Relaxed structures from a DFT study of CH3NH2 adsorbed on Si-terminated TiSi(210) (axes b < c < a)

They can include metastable forms and reference structures, such as a clean host or a free molecule. Learned potentials proposed many of the starting structures, and made any amorphous part.

A slab (CH5NSi32Ti32), relaxed in rev-vdW-DF2 with the first 36 atoms held:
71
Lattice="10.9641 0 0 -4.5495 8.8918 0 0 0 25" pbc="T T F"
Si -0.157 1.901 6
Si 4.657 3.206 6
Si -2.432 6.347 6
Si 2.382 7.652 6
Ti 2.087 3.151 6.142
Ti 6.984 4.295 6.142
Ti -0.188 7.597 6.142
Ti 4.709 8.741 6.142
Ti 1.447 0.019 6.636
Ti 6.344 1.162 6.636
Ti -0.828 4.465 6.636
Ti 4.069 5.608 6.636
Si 3.774 1.107 6.778
Si 8.588 2.413 6.778
Si 1.499 5.553 6.778
Si 6.313 6.859 6.778
Si 8.401 0.67 8.426
Si 2.251 1.975 8.426
Si 6.126 5.116 8.426
Si -0.024 6.421 8.426
Ti -0.319 1.92 8.568
Ti 4.578 3.064 8.568
Ti -2.594 6.366 8.568
Ti 2.303 7.51 8.568
Ti 7.73 3.234 9.062
Ti 1.663 4.377 9.062
Ti 5.455 7.68 9.062
Ti -0.612 8.823 9.062
Si 6.182 1.181 9.204
Si -0.907 4.322 9.204
Si 3.907 5.627 9.204
Si -3.182 8.768 9.204
Si -0.155 0.744 10.852
Si 3.72 3.885 10.852
Si -2.43 5.19 10.852
Si 1.445 8.331 10.852
Ti 8.232 0.695 11.048
Ti 2.173 1.824 11.038
Ti 5.954 5.144 11.028
Ti -0.102 6.268 11.035
Ti 5.317 2.004 11.513
Ti -0.752 3.14 11.511
Ti 3.049 6.445 11.507
Ti -3.023 7.586 11.509
Si 7.62 3.14 11.626
Si 1.517 4.344 11.62
Si -0.755 8.794 11.62
Si 5.351 7.574 11.665
Ti 3.579 3.918 13.344
Ti -2.481 5.083 13.345
Ti -0.216 0.64 13.354
Ti 1.314 8.376 13.351
Si 1.304 2.727 13.527
Si 6.171 3.932 13.493
Si -0.959 7.18 13.517
Si 3.902 8.368 13.533
Ti 2.947 0.838 13.76
Ti 7.867 1.911 13.769
Ti 0.65 5.27 13.756
Ti 5.595 6.356 13.929
Si 5.238 1.854 14.196
Si -0.94 3.187 14.196
Si 2.921 6.288 14.159
Si -3.186 7.66 14.169
N 5.611 6.065 16.165
H 4.994 5.263 16.337
H 6.563 5.758 16.389
H 4.196 7.498 16.79
H 5.888 8.049 16.827
C 5.224 7.2 17.036
H 5.284 6.94 18.104

A slab (CH5NSi32Ti32), relaxed in rev-vdW-DF2 with the first 36 atoms held:
71
Lattice="10.9641 0 0 -4.5495 8.8918 0 0 0 25" pbc="T T F"
Si -0.157 1.901 6
Si 4.657 3.206 6
Si -2.432 6.347 6
Si 2.382 7.652 6
Ti 2.087 3.151 6.142
Ti 6.984 4.295 6.142
Ti -0.188 7.597 6.142
Ti 4.709 8.741 6.142
Ti 1.447 0.019 6.636
Ti 6.344 1.162 6.636
Ti -0.828 4.465 6.636
Ti 4.069 5.608 6.636
Si 3.774 1.107 6.778
Si 8.588 2.413 6.778
Si 1.499 5.553 6.778
Si 6.313 6.859 6.778
Si 8.401 0.67 8.426
Si 2.251 1.975 8.426
Si 6.126 5.116 8.426
Si -0.024 6.421 8.426
Ti -0.319 1.92 8.568
Ti 4.578 3.064 8.568
Ti -2.594 6.366 8.568
Ti 2.303 7.51 8.568
Ti 7.73 3.234 9.062
Ti 1.663 4.377 9.062
Ti 5.455 7.68 9.062
Ti -0.612 8.823 9.062
Si 6.182 1.181 9.204
Si -0.907 4.322 9.204
Si 3.907 5.627 9.204
Si -3.182 8.768 9.204
Si -0.155 0.744 10.852
Si 3.72 3.885 10.852
Si -2.43 5.19 10.852
Si 1.445 8.331 10.852
Ti 8.232 0.694 11.049
Ti 2.173 1.824 11.038
Ti 5.954 5.144 11.027
Ti -0.103 6.268 11.036
Ti 5.318 2.004 11.513
Ti -0.752 3.141 11.511
Ti 3.05 6.445 11.508
Ti -3.022 7.586 11.507
Si 7.62 3.14 11.625
Si 1.517 4.344 11.62
Si -0.755 8.794 11.62
Si 5.352 7.573 11.668
Ti 3.579 3.917 13.345
Ti -2.482 5.082 13.345
Ti -0.217 0.642 13.354
Ti 1.315 8.376 13.351
Si 1.303 2.728 13.528
Si 6.17 3.93 13.49
Si -0.96 7.18 13.517
Si 3.903 8.367 13.538
Ti 2.946 0.839 13.758
Ti 7.866 1.91 13.765
Ti 0.647 5.269 13.756
Ti 5.599 6.352 13.931
Si 5.238 1.853 14.195
Si -0.941 3.187 14.196
Si 2.916 6.288 14.155
Si -3.188 7.662 14.163
N 5.558 6.152 16.182
H 4.662 5.692 16.377
H 5.456 7.12 16.51
H 6.729 4.442 16.571
H 7.592 5.988 16.723
C 6.644 5.476 16.931
H 6.454 5.472 18.016

A slab (CH5NSi32Ti32), relaxed in rev-vdW-DF2 with the first 36 atoms held:
71
Lattice="10.9641 0 0 -4.5495 8.8918 0 0 0 25" pbc="T T F"
Si -0.157 1.901 6
Si 4.657 3.206 6
Si -2.432 6.347 6
Si 2.382 7.652 6
Ti 2.087 3.151 6.142
Ti 6.984 4.295 6.142
Ti -0.188 7.597 6.142
Ti 4.709 8.741 6.142
Ti 1.447 0.019 6.636
Ti 6.344 1.162 6.636
Ti -0.828 4.465 6.636
Ti 4.069 5.608 6.636
Si 3.774 1.107 6.778
Si 8.588 2.413 6.778
Si 1.499 5.553 6.778
Si 6.313 6.859 6.778
Si 8.401 0.67 8.426
Si 2.251 1.975 8.426
Si 6.126 5.116 8.426
Si -0.024 6.421 8.426
Ti -0.319 1.92 8.568
Ti 4.578 3.064 8.568
Ti -2.594 6.366 8.568
Ti 2.303 7.51 8.568
Ti 7.73 3.234 9.062
Ti 1.663 4.377 9.062
Ti 5.455 7.68 9.062
Ti -0.612 8.823 9.062
Si 6.182 1.181 9.204
Si -0.907 4.322 9.204
Si 3.907 5.627 9.204
Si -3.182 8.768 9.204
Si -0.155 0.744 10.852
Si 3.72 3.885 10.852
Si -2.43 5.19 10.852
Si 1.445 8.331 10.852
Ti 8.229 0.698 11.027
Ti 2.172 1.822 11.036
Ti 5.958 5.14 11.049
Ti -0.102 6.27 11.038
Ti 5.324 2 11.508
Ti -0.747 3.14 11.507
Ti 3.043 6.45 11.513
Ti -3.027 7.587 11.512
Si 1.52 4.348 11.62
Si 5.345 7.586 11.625
Si -0.758 8.79 11.62
Si 7.627 3.128 11.668
Ti -0.207 0.637 13.345
Ti 1.304 8.363 13.345
Ti 3.589 3.931 13.351
Ti -2.491 5.088 13.354
Si 1.315 2.734 13.518
Si 6.177 3.922 13.538
Si -0.972 7.174 13.528
Si 3.896 8.377 13.49
Ti 2.922 0.824 13.756
Ti 0.671 5.285 13.758
Ti 5.591 6.356 13.766
Ti 7.874 1.906 13.931
Si 5.191 1.843 14.155
Si -0.913 3.217 14.163
Si 2.963 6.299 14.195
Si -3.216 7.633 14.196
N 7.833 1.712 16.183
H 6.939 1.25 16.379
H 7.729 2.68 16.509
H 9.009 0.007 16.574
H 9.868 1.555 16.724
C 8.921 1.04 16.933
H 8.731 1.038 18.018

A slab (CH5NSi32Ti32), relaxed in rev-vdW-DF2 with the first 36 atoms held:
71
Lattice="10.9641 0 0 -4.5495 8.8918 0 0 0 25" pbc="T T F"
Si -0.157 1.901 6
Si 4.657 3.206 6
Si -2.432 6.347 6
Si 2.382 7.652 6
Ti 2.087 3.151 6.142
Ti 6.984 4.295 6.142
Ti -0.188 7.597 6.142
Ti 4.709 8.741 6.142
Ti 1.447 0.019 6.636
Ti 6.344 1.162 6.636
Ti -0.828 4.465 6.636
Ti 4.069 5.608 6.636
Si 3.774 1.107 6.778
Si 8.588 2.413 6.778
Si 1.499 5.553 6.778
Si 6.313 6.859 6.778
Si 8.401 0.67 8.426
Si 2.251 1.975 8.426
Si 6.126 5.116 8.426
Si -0.024 6.421 8.426
Ti -0.319 1.92 8.568
Ti 4.578 3.064 8.568
Ti -2.594 6.366 8.568
Ti 2.303 7.51 8.568
Ti 7.73 3.234 9.062
Ti 1.663 4.377 9.062
Ti 5.455 7.68 9.062
Ti -0.612 8.823 9.062
Si 6.182 1.181 9.204
Si -0.907 4.322 9.204
Si 3.907 5.627 9.204
Si -3.182 8.768 9.204
Si -0.155 0.744 10.852
Si 3.72 3.885 10.852
Si -2.43 5.19 10.852
Si 1.445 8.331 10.852
Ti 8.228 0.699 11.028
Ti 2.172 1.822 11.035
Ti 5.958 5.141 11.049
Ti -0.102 6.27 11.037
Ti 5.323 2 11.507
Ti -0.748 3.14 11.507
Ti 3.043 6.45 11.51
Ti -3.027 7.586 11.511
Si 1.52 4.348 11.619
Si 5.344 7.587 11.627
Si -0.758 8.79 11.62
Si 7.626 3.128 11.668
Ti -0.209 0.639 13.349
Ti 3.588 3.929 13.35
Ti 1.305 8.365 13.345
Ti -2.492 5.088 13.355
Si 1.316 2.734 13.515
Si 6.174 3.924 13.531
Si -0.971 7.174 13.528
Si 3.896 8.379 13.496
Ti 2.923 0.824 13.755
Ti 0.672 5.284 13.757
Ti 5.591 6.358 13.769
Ti 7.865 1.909 13.934
Si 5.193 1.843 14.154
Si -0.91 3.216 14.159
Si 2.963 6.297 14.188
Si -3.215 7.634 14.196
N 7.839 1.83 16.201
H 8.781 2.123 16.479
H 7.211 2.596 16.468
H 6.452 0.297 16.628
H 3.605 8.683 16.643
C 7.465 0.595 16.93
H 7.497 0.737 18.021
